Relaxed structures from a DFT study of AlMe3 adsorbed on hydroxylated monoclinic HfO2(-111), with 2.3 terminal OH and 2.3 bridging OH per nm²

They can include metastable forms and reference structures, such as a clean host or a free molecule. Learned potentials proposed many of the starting structures, and made any amorphous part.

A slab (AlC3H21Hf36O78), relaxed in r2SCAN+rVV10 with the first 45 atoms held:
139
Lattice="11.8704 0 0 -4.9449 11.0328 0 0 0 32" pbc="T T F"
H 5.751 0.775 5.004
H 0.148 4.439 5
H 6.411 8.122 5.001
O 6.536 0.742 5.556
O 0.933 4.409 5.553
O 7.196 8.091 5.554
H 7.313 2.317 5.789
H 1.708 5.995 5.787
H -3.897 9.674 5.787
O 7.827 3.063 6.194
O 2.221 6.74 6.193
O -3.384 10.418 6.194
O 10.59 0.437 6.717
O 4.985 4.115 6.717
O -0.62 7.793 6.717
O 4.18 0.523 6.891
O -1.425 4.201 6.891
O 4.84 7.878 6.891
O 1.743 1.992 7.309
Hf 9.5 2.307 7.263
O 8.008 5.67 7.308
Hf 3.895 5.984 7.263
O 2.403 9.348 7.307
Hf -1.71 9.662 7.263
Hf 6.26 0.164 7.485
O 8.253 0.694 7.528
Hf 3.756 2.563 7.468
Hf 0.655 3.841 7.484
O 2.648 4.372 7.528
Hf -1.849 6.241 7.467
Hf 6.92 7.519 7.484
O -2.957 8.05 7.527
Hf 4.416 9.918 7.467
Hf 0.508 0.409 7.787
Hf 6.774 4.087 7.787
Hf 1.168 7.764 7.787
O 5.817 2.115 8.188
O 0.213 5.793 8.187
O 6.478 9.47 8.187
O -0.555 2.245 8.378
O 5.71 5.923 8.378
O 0.104 9.6 8.378
O 8.502 3.201 8.729
O 2.897 6.879 8.728
O -2.708 10.556 8.728
O 3.698 2.771 9.434
O -1.904 6.436 9.434
O 4.361 10.118 9.434
O 6.61 0.147 9.788
O 1.011 3.828 9.79
O 7.275 7.518 9.796
O 0.205 0.29 9.939
O 6.466 3.981 9.945
O 0.863 7.652 9.938
Hf 5.491 1.985 10.299
Hf -0.105 5.65 10.293
Hf 6.145 9.332 10.291
Hf -0.269 2.276 10.546
Hf 0.387 9.629 10.546
O 4.222 0.41 10.602
O -1.375 4.09 10.619
Hf 5.994 5.964 10.587
O 4.879 7.772 10.603
O 9.627 1.678 10.672
O 4.025 5.361 10.703
O -1.598 9.033 10.674
Hf -2.692 10.859 10.741
Hf 8.509 3.5 10.753
Hf 2.913 7.177 10.757
Hf 8.359 0.122 10.977
Hf 2.761 3.789 10.994
Hf -2.847 7.454 10.977
O 1.764 1.79 11.344
O 8.038 5.475 11.345
O 2.42 9.152 11.35
O 7.237 1.956 11.493
O 1.64 5.633 11.508
O -3.982 9.306 11.547
O -1.05 6.682 11.839
O 4.533 2.979 11.855
O 5.222 10.349 11.854
O -0.291 2.507 12.578
O 6.012 6.283 12.605
O 0.354 9.876 12.58
O 8.812 3.525 12.916
O -2.402 10.881 12.894
O 3.199 7.237 12.952
O 2.39 3.628 13.079
O -3.167 7.335 13.081
O 3.077 11.03 13.053
Hf 1.47 1.685 13.509
Hf 7.709 5.363 13.515
Hf 2.122 9.048 13.501
O 5.598 1.371 13.75
O -0.013 5.064 13.713
Hf -3.612 9.294 13.701
Hf 7.591 1.922 13.787
Hf 4.486 3.198 13.832
Hf 1.995 5.602 13.775
Hf -1.105 6.873 13.801
Hf 5.157 10.588 13.812
O 6.508 3.747 13.938
O 6.279 8.753 13.874
O 0.272 0.076 14.043
Hf -1.262 3.471 14.031
O 0.891 7.451 14.007
Hf -0.603 10.828 14.05
O 4.055 5.208 14.245
Hf 4.974 7.17 14.165
O 9.668 1.566 14.405
O -1.614 8.94 14.444
O 3.909 9.103 14.533
O 3.25 1.633 14.573
O -2.335 5.343 14.576
O 0.417 2.717 15.094
O 6.703 6.266 15.113
O 1.066 10.062 15.104
H 0.938 3.467 15.489
H 1.587 10.807 15.506
O 7.324 1.324 15.717
O 1.717 5.012 15.702
H 7.508 7.631 15.693
O 8.005 8.497 15.783
H 3.336 7.204 16.132
H -3.035 8.312 16.237
H 8.118 1.282 16.257
H 2.482 4.981 16.283
H 4.219 3.719 16.367
H 5.896 3.126 16.463
C 4.322 7.128 16.61
Al 5.898 5.751 16.659
C 5.204 3.895 16.828
H 4.59 8.142 16.919
H 4.057 6.611 17.548
H 5.044 3.641 17.883
H 8.074 5.939 18.028
C 7.058 6.339 18.138
H 7.15 7.426 18.22
H 6.698 5.984 19.109

A slab (AlC3H21Hf36O78), relaxed in r2SCAN+rVV10 with the first 45 atoms held:
139
Lattice="11.8704 0 0 -4.9449 11.0328 0 0 0 32" pbc="T T F"
H 5.751 0.775 5.004
H 0.148 4.439 5
H 6.411 8.122 5.001
O 6.536 0.742 5.556
O 0.933 4.409 5.553
O 7.196 8.091 5.554
H 7.313 2.317 5.789
H 1.708 5.995 5.787
H -3.897 9.674 5.787
O 7.827 3.063 6.194
O 2.221 6.74 6.193
O -3.384 10.418 6.194
O 10.59 0.437 6.717
O 4.985 4.115 6.717
O -0.62 7.793 6.717
O 4.18 0.523 6.891
O -1.425 4.201 6.891
O 4.84 7.878 6.891
O 1.743 1.992 7.309
Hf 9.5 2.307 7.263
O 8.008 5.67 7.308
Hf 3.895 5.984 7.263
O 2.403 9.348 7.307
Hf -1.71 9.662 7.263
Hf 6.26 0.164 7.485
O 8.253 0.694 7.528
Hf 3.756 2.563 7.468
Hf 0.655 3.841 7.484
O 2.648 4.372 7.528
Hf -1.849 6.241 7.467
Hf 6.92 7.519 7.484
O -2.957 8.05 7.527
Hf 4.416 9.918 7.467
Hf 0.508 0.409 7.787
Hf 6.774 4.087 7.787
Hf 1.168 7.764 7.787
O 5.817 2.115 8.188
O 0.213 5.793 8.187
O 6.478 9.47 8.187
O -0.555 2.245 8.378
O 5.71 5.923 8.378
O 0.104 9.6 8.378
O 8.502 3.201 8.729
O 2.897 6.879 8.728
O -2.708 10.556 8.728
O 3.701 2.759 9.434
O -1.903 6.441 9.434
O 4.359 10.126 9.434
O 6.617 0.15 9.79
O 1.009 3.841 9.796
O 7.271 7.502 9.788
O 0.201 0.303 9.945
O 6.468 3.975 9.938
O 0.865 7.645 9.939
Hf 5.5 1.972 10.294
Hf -0.12 5.655 10.291
Hf 6.151 9.34 10.298
Hf 5.992 5.952 10.546
Hf 0.392 9.631 10.546
O 4.23 0.412 10.619
Hf -0.271 2.286 10.587
O -1.386 4.095 10.602
O 4.882 7.766 10.601
O 9.63 1.683 10.704
O 4.007 5.356 10.674
Hf 2.913 7.182 10.741
O -1.584 9.034 10.672
Hf 8.518 3.499 10.758
Hf -2.701 10.855 10.752
Hf 8.367 0.111 10.994
Hf 2.758 3.777 10.977
Hf -2.851 7.478 10.977
O 1.772 1.797 11.344
O 8.025 5.475 11.35
O 2.425 9.145 11.344
O 7.245 1.955 11.509
O 1.623 5.628 11.547
O -3.973 9.311 11.492
O 4.555 3.004 11.84
O -1.043 6.671 11.854
O 5.193 10.333 11.856
O -0.253 2.608 12.605
O 5.958 6.199 12.58
O 0.369 9.862 12.578
O 3.203 7.203 12.894
O -2.397 10.88 12.915
O 8.804 3.56 12.952
O 2.438 3.658 13.081
O -3.189 7.353 13.053
O 3.051 10.984 13.081
Hf 1.444 1.686 13.514
Hf 7.727 5.371 13.501
Hf 2.13 9.039 13.509
O 5.593 1.386 13.713
Hf 1.993 5.616 13.7
Hf 7.6 1.925 13.776
Hf 4.501 3.195 13.801
Hf -1.109 6.911 13.812
O 6.258 8.726 13.751
Hf -3.619 9.277 13.787
Hf 5.146 10.553 13.833
O 0.243 0.069 13.935
O 0.013 5.076 13.874
O 6.496 3.774 14.007
O 0.932 7.431 14.043
Hf -0.602 10.826 14.031
Hf 5.002 7.15 14.05
O 9.661 1.532 14.244
Hf -1.291 3.492 14.165
O 3.99 5.263 14.445
O -1.542 8.921 14.404
O -2.356 5.425 14.534
O 3.27 1.666 14.576
O 3.909 8.987 14.573
O 0.439 2.587 15.112
O 6.671 6.385 15.104
O 1.077 10.071 15.094
H 7.191 7.131 15.506
H 1.598 10.819 15.49
O 7.324 1.338 15.704
H 1.242 3.949 15.688
O -3.886 8.683 15.717
O 1.738 4.817 15.782
H 8.946 3.525 16.139
H 2.568 4.632 16.236
H 8.088 1.308 16.285
H -3.093 8.64 16.258
H 9.811 0.05 16.356
H 6.541 10.476 16.439
C 9.932 3.448 16.617
Al -0.366 2.066 16.657
C 10.8 0.213 16.814
H -1.669 4.463 16.921
H 9.668 2.935 17.557
H 5.698 10.981 17.867
H 1.817 2.224 18.013
C 0.805 2.629 18.136
H 0.905 3.715 18.23
H 0.448 2.265 19.105
